Relaxed point defects in AgLiAs2Se2Ca4 (Pmmn)

Each is one defect in a periodic cell, named by the atoms that it adds and removes. Nearby atoms may have rearranged, and its site needn't be the most stable one. Unless it was free, the lattice is the bulk crystal's, which may come from another functional.

One Se vacancy (Ag8As16Ca32Li8Se15), relaxed in HSE06:
79
Lattice="-8.6783 0 7.5139 8.6783 0 7.5139 0 14.5184 0" pbc="T T T"
Li -1.088 3.644 1.832
Se -1.089 0.014 1.87
Se -1.08 7.244 1.876
Ag -1.081 10.876 1.851
Ca -3.255 1.677 3.139
Ca 1.085 1.658 3.093
Ca -3.256 5.603 3.136
Ca 1.085 5.572 3.176
As -3.248 10.894 3.255
As 1.085 10.935 3.253
As -1.083 3.636 4.26
As 3.253 3.636 4.26
Ca -1.078 8.935 4.381
Ca 3.247 8.935 4.381
Ca -1.106 12.856 4.367
Ca 3.275 12.856 4.367
Se -3.243 7.275 5.648
Se 1.085 7.298 5.642
Se 5.412 7.275 5.648
Se -3.252 14.507 5.646
Se 5.422 14.507 5.646
Ag 1.085 3.396 5.656
Ag -3.254 3.648 5.655
Ag 5.423 3.648 5.655
Li -3.252 10.882 5.685
Li 1.085 10.935 5.682
Li 5.422 10.882 5.685
As -5.424 10.882 6.787
As -1.081 10.923 6.795
As 3.25 10.923 6.795
As 7.594 10.882 6.787
Ca -5.425 1.675 6.882
Ca -1.13 1.66 6.918
Ca 3.3 1.66 6.918
Ca 7.594 1.675 6.882
Ca -5.421 5.598 6.884
Ca -1.04 5.57 6.853
Ca 3.209 5.57 6.853
Ca 7.59 5.598 6.884
Ca -7.594 8.916 8.143
Ca -3.259 8.918 8.144
Ca 1.085 8.934 8.139
Ca 5.428 8.918 8.144
Ca -3.254 12.846 8.144
Ca 5.424 12.846 8.144
Ca -7.594 12.851 8.143
As -7.594 3.626 8.239
As -3.251 3.622 8.235
As 1.085 3.638 8.234
As 5.42 3.622 8.235
Ca 1.085 12.851 8.156
Li -5.42 3.644 9.346
Li -1.082 3.666 9.347
Li 3.251 3.666 9.347
Se -5.42 0.014 9.383
Se -1.079 0.009 9.385
Se 3.248 0.009 9.385
Se -5.429 7.244 9.39
Se -1.083 7.244 9.368
Se 3.253 7.244 9.368
Ag -5.428 10.876 9.365
Ag -1.089 10.877 9.374
Ag 3.259 10.877 9.374
Ca 1.085 1.676 10.648
Ca -3.254 1.677 10.653
Ca -3.253 5.603 10.65
Ca 1.085 5.607 10.654
As -3.261 10.894 10.768
As 1.085 10.894 10.764
As -1.083 3.645 11.777
As 3.253 3.645 11.777
Ca -1.092 8.921 11.888
Ca 3.262 8.921 11.888
Ca -1.077 12.851 11.897
Ca 3.247 12.851 11.897
Ag 1.085 3.639 13.174
Se 1.085 7.278 13.161
Li 1.085 10.865 13.195
Se 1.085 14.513 13.162
